Relaxed structures: I4/m Ti4O5(001) on I-42d SiO2(001)

1 cell of Ti4O5(001) on 2 of SiO2(001), with [100] along [110]; the film is strained by +4.8% and +4.8% in the plane and −2.1% along its normal. The learned potential PET-MAD placed the film on the substrate, for up to three pairs of terminations. DFT then relaxed up to 6 Å on each side of the interface, with the rest of the substrate held and the rest of the film rigid, and the same atoms of each slab alone.

The interface (70 O, 20 Si and 24 Ti atoms), relaxed in r2SCAN+rVV10:
114
Lattice="4.8856 4.8856 0 -4.8856 4.8856 0 0 0 43.2" pbc="T T F"
O -2.706 3.161 6.669
O 2.179 3.161 6.669
Si -2.2 4.274 7.556
Si 2.685 4.274 7.556
O -0.682 4.529 7.971
O 4.204 4.529 7.971
O -3.099 5.303 8.416
O 1.787 5.303 8.416
Si -4.553 5.085 9.095
Si 0.332 5.085 9.095
O -0.258 1.563 9.71
O -0.257 6.449 9.71
O 0.553 3.999 10.27
O 0.553 8.884 10.27
Si 0.057 2.606 10.903
Si 0.057 7.491 10.903
O 1.199 1.95 11.834
O -1.257 2.931 11.771
O 1.199 6.835 11.834
O -1.257 7.817 11.771
Si -2.443 2.443 12.737
Si 2.443 2.443 12.737
O -2.97 3.664 13.649
O 1.916 3.664 13.649
O -1.916 6.107 13.649
O 2.97 6.107 13.649
Si -2.443 4.886 14.561
Si 2.443 4.886 14.561
O -1.221 4.358 15.473
O 3.664 4.359 15.473
O -3.664 5.413 15.473
O 1.221 5.413 15.473
Si 0 0 16.386
Si 0 4.886 16.386
O -0.527 1.221 17.298
O 0.527 3.664 17.298
O -0.527 6.107 17.298
O 0.527 8.55 17.298
Si 0 2.443 18.21
Si 0 7.329 18.21
O 1.208 6.71 19.08
O -1.201 7.943 19.09
O 1.236 2.022 19.162
O -1.229 2.852 19.176
Si -2.364 7.346 20.033
Si 2.381 7.253 20.038
O -1.762 6 20.698
O -3.086 3.664 20.795
O 2.75 6.115 21.116
O 2.162 3.55 21.166
Si -2.477 4.892 21.628
Si 2.452 4.853 22.075
O -3.692 5.625 22.372
O -1.322 4.322 22.616
O 1.137 5.066 23.02
O 3.703 4.658 23.071
Si 0.236 0.363 23.633
Si -0.277 4.792 23.752
O 0.08 1.743 24.469
O -3.935 4.048 24.457
Ti 0.423 1.891 26.318
O 0.974 3.889 26.303
O -2.63 5.898 26.348
Ti 1.075 8.58 26.284
Ti -0.766 5.019 26.38
O 0 6.94 26.359
Ti 2.812 2.909 26.471
O -1.851 3.265 26.476
O 4.265 4.781 26.512
O -0.034 2.053 28.314
Ti 1.211 3.822 28.339
O -3.849 3.901 28.33
Ti -2.073 2.769 28.372
O -0.65 4.852 28.403
Ti 3.944 5.039 28.386
O 2.115 5.759 28.37
Ti 0.375 6.783 28.363
O -1.655 7.933 28.397
Ti 0.413 1.95 30.34
O -1.614 3.062 30.34
Ti 2.807 2.819 30.385
Ti -3.628 3.8 30.366
O 1.024 3.972 30.379
O 4.236 4.831 30.379
Ti -0.926 5.049 30.364
O -2.764 5.769 30.355
O -0.055 6.953 30.374
Ti -2.029 2.848 32.33
Ti 3.981 5.005 32.342
O 2.138 5.785 32.345
Ti 0.401 6.801 32.343
O 0.019 2.022 32.363
Ti 1.256 3.845 32.357
O -3.867 3.932 32.395
O -0.682 4.829 32.37
O -1.653 7.913 32.383
O -1.651 2.991 34.322
Ti 0.367 1.955 34.424
O 1.071 3.98 34.359
O 4.184 4.881 34.362
Ti -0.989 4.982 34.417
O -2.788 5.793 34.398
O -0.025 6.904 34.362
Ti -2.051 7.685 34.382
Ti -3.621 3.86 34.472
Ti 4.033 5.056 36.248
Ti -2.046 2.973 36.259
Ti 1.086 3.667 36.262
Ti 0.413 6.79 36.256
O 3.051 3.253 36.369
O -0.578 4.825 36.376
O -0.021 2.013 36.492
O 2.187 5.888 36.496
O 0.884 8.744 36.551

The strained slab of I4/m Ti4O5(001) alone (30 O and 24 Ti atoms), relaxed in r2SCAN+rVV10:
54
Lattice="4.8856 4.8856 0 -4.8856 4.8856 0 0 0 24" pbc="T T F"
O 0.978 3.827 6.836
O -2.636 5.78 6.845
O 0.028 6.866 6.913
O -1.73 3.141 6.976
O 4.415 4.786 7.018
Ti 0.493 1.89 7.12
Ti -0.773 4.987 7.107
Ti -2.025 7.734 7.106
Ti 1.184 8.481 7.12
Ti 1.315 3.839 8.913
O 0.013 1.995 9.009
Ti -1.994 2.775 8.974
O -3.776 3.93 9.039
O -0.621 4.814 9.004
Ti 3.97 4.961 8.952
O 2.166 5.757 8.965
Ti 0.417 6.809 8.961
O -1.562 7.869 9.038
Ti 0.496 1.915 11.003
O -1.558 2.902 10.977
Ti -3.498 3.852 11.027
O 1.076 3.934 10.986
O 4.314 4.8 10.998
Ti -0.916 4.893 11.02
O -2.684 5.776 10.999
O 0.014 6.881 11.017
Ti -1.99 7.701 11.033
O 0.085 2.002 12.998
Ti -1.963 2.828 12.965
Ti 1.322 3.825 12.992
O -3.801 3.912 13.03
O -0.616 4.809 13.005
Ti 4.047 4.984 12.977
O 2.204 5.765 12.98
Ti 0.467 6.781 12.978
O -1.586 7.893 13.018
O -1.585 2.971 14.957
O 1.137 3.96 14.995
O 4.25 4.861 14.997
O -2.721 5.773 15.033
O 0.042 6.884 14.997
Ti -1.984 7.665 15.017
Ti 0.433 1.935 15.059
Ti -3.555 3.839 15.107
Ti -0.923 4.962 15.052
Ti -1.98 2.953 16.894
Ti 1.152 3.647 16.897
Ti 4.1 5.036 16.883
Ti 0.48 6.77 16.892
O 3.118 3.233 17.004
O -0.511 4.805 17.011
O 0.046 1.992 17.127
O 2.253 5.867 17.131
O 0.95 8.724 17.187
